Relaxed point defects in Ca4Ni3C3N2 (C2/m)

Each is one defect in a periodic cell, named by the atoms that it adds and removes. Nearby atoms may have rearranged, and its site needn't be the most stable one. Unless it was free, the lattice is the bulk crystal's, which may come from another functional.

One interstitial Br atom (BrC18Ca24N12Ni18), relaxed in r2SCAN with the lattice free:
73
Lattice="2.1436 5.7122 9.1791 4.2371 -0.1581 18.4739 6.23 0.2055 -18.5001" pbc="T T T"
Ca 6.38 0.315 -14.937
N 5.971 1.869 -13.087
Ni 7.41 4.326 -7.732
Ca 5.13 2.092 -7.583
Ca 8.719 2.275 -6.752
C 6.295 4.134 -6.39
N 5.314 0.083 -5.668
Ca 2.824 0.124 -5.417
Br 8.564 1.749 -4.121
Ca 5.599 1.929 -3.874
N 8.002 4.741 -3.76
N 3.17 1.928 -3.664
C 7.292 4.192 -2.904
Ni 6.23 3.828 -1.563
Ca 8.309 5.819 -1.285
Ca 8.236 1.894 -1.236
Ni 5.273 1.907 -0.043
C 5.263 3.819 -0.046
Ni 5.271 5.748 -0.031
Ca 2.252 1.951 1.16
Ni 9.591 5.748 1.41
Ni 9.595 1.982 1.5
Ni 4.347 3.786 1.509
Ca 7.265 3.879 1.545
Ni 4.339 0.019 1.558
Ca 7.207 0.143 1.584
C 8.465 1.98 2.844
C 8.469 5.785 2.751
C 3.248 0.321 2.877
C 3.272 4.052 2.862
Ca 10.633 3.928 3.388
N 7.399 1.927 3.546
N 2.54 0.849 3.765
Ca 4.984 1.971 3.84
Ca 7.706 3.718 5.337
N 5.288 3.787 5.637
N 10.101 4.609 5.582
Ca 2.143 1.713 5.926
C 9.416 1.797 6.329
C 4.254 3.692 6.37
C 9.423 5.24 6.41
Ca 5.451 5.671 7.479
Ca 5.407 1.704 7.615
Ni 8.326 1.835 7.695
Ni 3.143 3.631 7.728
Ni 8.342 5.68 7.694
Ca 10.434 3.669 8.067
Ni 2.245 1.729 8.962
Ni 2.222 5.658 9.122
C 7.397 1.808 9.23
Ni 7.386 3.746 9.249
C 7.353 5.68 9.181
C 2.203 3.649 9.325
Ca 4.54 3.969 10.302
Ni 6.411 1.764 10.727
C 5.312 2.222 12.002
N 4.688 2.981 12.785
N 9.53 3.668 12.807
Ca 7.092 3.818 13.012
Ca 9.858 5.657 14.461
N 7.446 5.651 14.776
Ca 4.15 3.599 15.007
C 6.332 1.696 15.5
C 6.402 5.492 15.482
Ca 7.575 3.567 16.741
Ni 5.274 5.41 16.818
Ni 5.246 1.671 16.881
C 4.269 1.685 18.418
Ni 4.283 3.608 18.418
C 4.334 5.54 18.367
Ca 6.589 5.519 19.55
N 6.812 4.383 22.256
Ca 6.302 5.28 24.403
